Relaxed crystal structures

Ta4GaC3 (P63/mmc), relaxed in PBEsol:
{"group": "P6_3/mmc", "cell": {"a": 3.12, "c": 23.731}, "sites": [["Ta", "4e", 0, 0, 0.1589], ["Ta", "4f", "1/3", "2/3", 0.0559], ["Ga", "2c", "1/3", "2/3", 0.25], ["C", "2a", 0, 0, 0], ["C", "4f", "1/3", "2/3", 0.6092]]}
